Relaxed structures: R-3m CuGaO2(01-12) on F-43m InAs(110)

3 cells of CuGaO2(01-12) on 2 of InAs(110), with [01-1-1] along [001]; the film is strained by +1.9% and −3.0% in the plane and +0.4% along its normal. The learned potential PET-MAD placed the film on the substrate, for up to three pairs of terminations. DFT then relaxed up to 6 Å on each side of the interface, with the rest of the substrate held and the rest of the film rigid, and the same atoms of each slab alone.

The interface (22 As, 27 Cu, 27 Ga, 22 In and 54 O atoms), relaxed in r2SCAN+rVV10:
152
Lattice="0 6.0877 0 -8.6093 0 0 0 0 57.6" pbc="T T F"
As -6.452 1.722 6.7
As -2.147 1.722 6.7
In -8.607 0.433 7.433
In -4.302 0.433 7.433
In -6.447 3.034 9.012
In -2.143 3.034 9.012
As -8.6 4.554 9.134
As -4.296 4.554 9.134
As -6.453 1.553 11.227
As -2.148 1.553 11.227
In -8.606 0.021 11.286
In -4.301 0.021 11.286
In -6.457 3.044 13.403
In -2.152 3.044 13.403
As -4.305 4.566 13.403
As 0 4.566 13.403
In -4.305 0 15.556
In 0 0 15.556
As -6.457 1.522 15.556
As -2.152 1.522 15.556
In -6.457 3.044 17.708
In -2.152 3.044 17.708
As -4.305 4.566 17.708
As 0 4.566 17.708
In -4.305 0 19.86
In 0 0 19.86
As -6.457 1.522 19.86
As -2.152 1.522 19.86
In -6.457 3.044 22.013
In -2.152 3.044 22.013
As -4.305 4.566 22.013
As 0 4.566 22.013
In -0.003 0.048 24.132
As -6.427 1.515 24.148
As -2.189 1.515 24.148
In -4.308 6.038 24.197
As -0.006 4.497 26.192
In -6.45 3.012 26.308
In -2.171 3.013 26.308
As -4.311 4.586 26.424
In -0.008 6.008 28.277
In -4.312 0.235 28.436
As -6.62 1.643 28.53
As -2.005 1.643 28.53
O -0.011 4.551 30.12
O -5.722 4.573 30.247
O -2.911 4.573 30.246
Ga -7.149 3.322 30.627
Ga -1.484 3.322 30.625
Cu -5.717 0.261 30.908
Cu -2.916 0.261 30.908
Ga -4.316 3.512 30.925
Cu -0.012 0.205 30.979
O -0.011 2.096 31.242
O -5.692 2.123 31.344
O -2.941 2.122 31.343
O -7.191 3.841 32.66
O -1.442 3.84 32.66
O -4.316 3.877 32.816
Ga -5.771 2.602 33.235
Ga -2.862 2.602 33.235
Ga -0.012 2.614 33.174
Cu -7.192 5.629 33.19
Cu -1.441 5.629 33.19
Cu -4.317 5.666 33.279
O -7.197 1.334 33.722
O -1.436 1.334 33.722
O -4.317 1.36 33.758
O -0.012 3.049 35.142
O -5.762 3.047 35.169
O -2.871 3.047 35.169
Ga -7.186 1.794 35.665
Ga -4.316 1.794 35.665
Ga -1.447 1.794 35.665
Cu -5.752 4.838 35.666
Cu -2.882 4.838 35.666
Cu -0.013 4.838 35.666
O -5.752 0.548 36.189
O -2.882 0.548 36.189
O -0.012 0.548 36.189
O -7.186 2.293 37.607
O -4.317 2.293 37.607
O -1.447 2.293 37.607
Ga -5.751 1.047 38.131
Ga -2.882 1.047 38.131
Ga -0.012 1.047 38.131
Cu -7.187 4.091 38.131
Cu -4.317 4.091 38.131
Cu -1.447 4.091 38.131
O -7.186 5.889 38.654
O -4.317 5.889 38.654
O -1.447 5.889 38.654
O -5.752 1.547 40.072
O -2.882 1.547 40.072
O -0.012 1.547 40.072
Ga -7.186 0.301 40.596
Ga -4.316 0.301 40.596
Ga -1.447 0.301 40.596
Cu -5.752 3.344 40.596
Cu -2.882 3.344 40.596
Cu -0.013 3.344 40.596
O -5.752 5.142 41.119
O -2.882 5.142 41.119
O -0.012 5.142 41.119
O -7.186 0.8 42.538
O -4.317 0.8 42.538
O -1.447 0.8 42.538
Cu -7.187 2.598 43.061
Cu -4.317 2.598 43.061
Cu -1.447 2.598 43.061
Ga -5.751 5.642 43.061
Ga -2.882 5.642 43.061
Ga -0.012 5.642 43.061
O -7.186 4.396 43.584
O -4.317 4.396 43.584
O -1.447 4.396 43.584
O -5.752 0.053 45.003
O -2.882 0.053 45.003
O -0.012 0.053 45.003
Cu -5.752 1.851 45.526
Cu -2.882 1.851 45.526
Cu -0.013 1.851 45.526
Ga -7.186 4.895 45.526
Ga -4.316 4.895 45.526
Ga -1.447 4.895 45.526
O -5.752 3.649 46.049
O -2.882 3.649 46.049
O -0.012 3.649 46.049
O -7.186 5.349 47.482
O -4.316 5.349 47.482
O -1.447 5.349 47.482
Cu -7.185 1.057 47.936
Cu -4.315 1.057 47.936
Cu -1.445 1.057 47.936
Ga -5.752 4.121 47.999
Ga -2.882 4.121 47.999
Ga -0.013 4.121 47.999
O -7.187 2.853 48.416
O -4.317 2.853 48.416
O -1.447 2.853 48.416
O -5.751 4.47 50.015
O -2.881 4.47 50.015
O -0.012 4.47 50.015
Ga -7.187 3.085 50.345
Ga -4.317 3.085 50.345
Ga -1.447 3.085 50.345
Cu -5.75 0.234 50.376
Cu -2.881 0.234 50.376
Cu -0.011 0.234 50.376
O -5.752 2.024 50.913
O -2.882 2.024 50.913
O -0.013 2.024 50.913

The strained slab of R-3m CuGaO2(01-12) alone (27 Cu, 27 Ga and 54 O atoms), relaxed in r2SCAN+rVV10:
108
Lattice="0 6.0877 0 -8.6093 0 0 0 0 34.56" pbc="T T F"
O -5.753 4.671 6.98
O -2.884 4.671 6.98
O -0.014 4.671 6.98
Cu -5.753 0.37 7.508
Cu -2.883 0.37 7.508
Cu -0.014 0.37 7.508
Ga -7.188 3.606 7.538
Ga -4.318 3.606 7.538
Ga -1.449 3.606 7.538
O -5.753 2.221 7.867
O -2.883 2.221 7.867
O -0.014 2.221 7.867
O -7.188 3.841 9.464
O -4.318 3.841 9.464
O -1.449 3.841 9.464
Ga -5.753 2.575 9.886
Ga -2.883 2.575 9.886
Ga -0.014 2.575 9.886
Cu -7.188 5.635 9.945
Cu -4.318 5.635 9.945
Cu -1.448 5.635 9.945
O -7.188 1.344 10.391
O -4.318 1.344 10.391
O -1.448 1.344 10.391
O -5.753 3.033 11.838
O -2.884 3.033 11.838
O -0.014 3.033 11.838
Ga -7.188 1.789 12.346
Ga -4.318 1.789 12.346
Ga -1.448 1.789 12.346
Cu -5.754 4.833 12.346
Cu -2.884 4.833 12.346
Cu -0.014 4.833 12.346
O -5.753 0.543 12.869
O -2.884 0.543 12.869
O -0.014 0.543 12.869
O -7.188 2.288 14.287
O -4.318 2.288 14.287
O -1.449 2.288 14.287
Ga -5.753 1.042 14.811
Ga -2.883 1.042 14.811
Ga -0.013 1.042 14.811
Cu -7.189 4.086 14.811
Cu -4.319 4.086 14.811
Cu -1.449 4.086 14.811
O -7.188 5.884 15.334
O -4.318 5.884 15.334
O -1.449 5.884 15.334
O -5.753 1.542 16.753
O -2.884 1.542 16.753
O -0.014 1.542 16.753
Ga -7.188 0.296 17.276
Ga -4.318 0.296 17.276
Ga -1.448 0.296 17.276
Cu -5.754 3.34 17.276
Cu -2.884 3.34 17.276
Cu -0.014 3.34 17.276
O -5.753 5.137 17.799
O -2.884 5.137 17.799
O -0.014 5.137 17.799
O -7.188 0.795 19.218
O -4.318 0.795 19.218
O -1.449 0.795 19.218
Cu -7.189 2.593 19.741
Cu -4.319 2.593 19.741
Cu -1.449 2.593 19.741
Ga -5.753 5.637 19.741
Ga -2.883 5.637 19.741
Ga -0.013 5.637 19.741
O -7.188 4.391 20.264
O -4.318 4.391 20.264
O -1.449 4.391 20.264
O -5.753 0.048 21.683
O -2.884 0.048 21.683
O -0.014 0.048 21.683
Cu -5.754 1.846 22.207
Cu -2.884 1.846 22.207
Cu -0.014 1.846 22.207
Ga -7.188 4.89 22.206
Ga -4.318 4.89 22.206
Ga -1.448 4.89 22.206
O -5.753 3.644 22.729
O -2.884 3.644 22.729
O -0.014 3.644 22.729
O -7.188 5.344 24.162
O -4.318 5.344 24.162
O -1.448 5.344 24.162
Cu -7.187 1.052 24.616
Cu -4.317 1.052 24.616
Cu -1.447 1.052 24.616
Ga -5.754 4.116 24.679
Ga -2.884 4.116 24.679
Ga -0.014 4.116 24.679
O -7.188 2.848 25.096
O -4.319 2.848 25.096
O -1.449 2.848 25.096
O -5.753 4.465 26.695
O -2.883 4.465 26.695
O -0.013 4.465 26.695
Ga -7.188 3.081 27.025
Ga -4.319 3.081 27.025
Ga -1.449 3.081 27.025
Cu -5.752 0.229 27.056
Cu -2.882 0.229 27.056
Cu -0.013 0.229 27.056
O -5.754 2.019 27.593
O -2.884 2.019 27.593
O -0.014 2.019 27.593
